Relaxed point defects in TaW2Mo2 (I4/mmm)

Each is one defect in a periodic cell, named by the atoms that it adds and removes. Nearby atoms may have rearranged, and its site needn't be the most stable one. Unless it was free, the lattice is the bulk crystal's, which may come from another functional.

Cu in place of one Ta atom (CuMo20Ta9W20), relaxed in r2SCAN:
50
Lattice="1.5891 -4.7673 7.9899 -1.5891 4.7673 7.9899 -9.5345 -3.1782 0" pbc="T T T"
Cu -9.53 -3.176 0.001
Mo -4.762 -1.587 1.645
Mo -7.943 -1.592 1.66
Mo -1.581 -1.58 1.661
W -9.53 -3.175 3.163
W -6.36 -3.175 3.185
W -3.164 0.002 3.185
W -7.935 -4.771 4.81
W -4.755 -4.763 4.804
W -7.941 -1.591 4.806
W -4.762 -1.586 4.805
W -1.584 -1.582 4.806
W -4.77 1.59 4.804
W -1.589 1.598 4.81
Mo -9.53 -3.175 6.338
Mo -6.355 -3.182 6.348
Mo -3.167 -3.179 6.345
Mo 0.012 -3.179 6.337
Mo -9.536 0.007 6.337
Mo -6.358 0.007 6.345
Mo -3.17 0.01 6.348
Ta -7.938 -4.81 7.992
Ta -4.756 -4.771 7.992
Ta -1.534 -4.768 7.992
Ta -7.95 -1.589 7.992
Ta -4.762 -1.586 7.992
Ta -1.574 -1.583 7.992
Ta -7.99 1.596 7.992
Ta -4.767 1.599 7.992
Ta -1.587 1.638 7.992
Mo -9.529 -3.175 9.646
Mo -6.355 -3.182 9.635
Mo -3.167 -3.179 9.638
Mo 0.012 -3.179 9.646
Mo -9.536 0.006 9.646
Mo -6.358 0.007 9.638
Mo -3.169 0.01 9.635
W -7.935 -4.771 11.173
W -4.755 -4.763 11.18
W -7.941 -1.591 11.177
W -4.762 -1.586 11.179
W -1.584 -1.582 11.177
W -4.77 1.59 11.18
W -1.589 1.598 11.173
W -9.53 -3.175 12.821
W -6.36 -3.175 12.798
W -3.164 0.002 12.798
Mo -7.943 -1.592 14.323
Mo -4.763 -1.587 14.339
Mo -1.581 -1.58 14.323

Cu in place of one W atom (CuMo20Ta10W19), relaxed in r2SCAN:
50
Lattice="1.5891 -4.7673 7.9899 -1.5891 4.7673 7.9899 -9.5345 -3.1782 0" pbc="T T T"
Ta 0 0 0.041
Mo -4.767 -1.589 1.649
Mo -7.941 -1.585 1.655
Mo -1.594 -1.594 1.655
W -6.385 -3.176 3.184
W -3.149 -0.002 3.184
Cu 0 0 3.221
W -7.941 -4.773 4.801
W -4.765 -4.764 4.804
W -7.941 -1.587 4.804
W -4.767 -1.589 4.803
W -1.593 -1.591 4.804
W -4.769 1.586 4.804
W -1.594 1.595 4.801
Mo -6.362 -3.179 6.337
Mo -3.18 -3.18 6.344
Mo -0.001 -3.177 6.341
Mo -9.534 -0.001 6.341
Mo -6.354 0.002 6.344
Mo -3.173 0.001 6.337
Mo 0 0 6.299
Ta -7.941 -4.774 7.989
Ta -4.76 -4.763 7.981
Ta -1.578 -4.769 7.991
Ta -7.945 -1.594 7.981
Ta -4.767 -1.589 7.98
Ta -1.589 -1.585 7.981
Ta -7.957 1.591 7.991
Ta -4.775 1.584 7.981
Ta -1.593 1.596 7.989
Mo -6.357 -3.179 9.637
Mo -3.177 -3.177 9.638
Mo -0.005 -3.172 9.645
Mo -9.529 -0.006 9.645
Mo -6.357 -0.001 9.638
Mo -3.178 0.001 9.637
Mo 0 0 9.632
W -7.942 -4.793 11.174
W -4.757 -4.767 11.172
W -7.949 -1.597 11.174
W -4.767 -1.589 11.171
W -1.586 -1.581 11.174
W -4.778 1.589 11.172
W -1.593 1.615 11.174
W -6.361 -3.179 12.794
W -3.174 0.001 12.794
W 0 0 12.804
Mo -7.947 -1.594 14.339
Mo -4.767 -1.589 14.332
Mo -1.587 -1.585 14.339

Cu in place of one Mo atom (CuMo19Ta10W20), relaxed in r2SCAN:
50
Lattice="1.5891 -4.7673 7.9899 -1.5891 4.7673 7.9899 -9.5345 -3.1782 0" pbc="T T T"
Ta 0 0 0.014
Mo -4.767 -1.589 1.65
Mo -7.945 -1.596 1.654
Mo -1.59 -1.582 1.654
W -6.359 -3.18 3.183
W -3.175 0.002 3.183
W 0 0 3.233
W -7.939 -4.773 4.801
W -4.764 -4.766 4.81
W -7.94 -1.585 4.801
W -4.767 -1.589 4.808
W -1.594 -1.593 4.801
W -4.771 1.588 4.81
W -1.596 1.595 4.801
Mo -6.386 -3.178 6.335
Mo -3.187 -3.175 6.346
Mo -0.003 -3.15 6.336
Mo -9.531 -0.028 6.336
Mo -6.348 -0.003 6.346
Mo -3.149 0 6.335
Cu 0 0 6.307
Ta -7.96 -4.757 7.977
Ta -4.773 -4.767 7.991
Ta -1.589 -4.759 7.989
Ta -7.956 -1.606 7.983
Ta -4.767 -1.589 7.989
Ta -1.578 -1.572 7.983
Ta -7.946 1.581 7.989
Ta -4.762 1.588 7.991
Ta -1.575 1.579 7.977
Mo -6.365 -3.182 9.633
Mo -3.182 -3.179 9.641
Mo -0.001 -3.171 9.635
Mo -9.533 -0.008 9.635
Mo -6.353 0.001 9.641
Mo -3.17 0.003 9.633
Mo 0 0 9.653
W -7.941 -4.771 11.174
W -4.765 -4.765 11.172
W -7.943 -1.59 11.174
W -4.767 -1.589 11.173
W -1.592 -1.588 11.174
W -4.769 1.587 11.172
W -1.593 1.593 11.174
W -6.358 -3.177 12.799
W -3.177 -0.001 12.799
W 0 0 12.803
Mo -7.951 -1.597 14.338
Mo -4.767 -1.589 14.334
Mo -1.584 -1.582 14.338
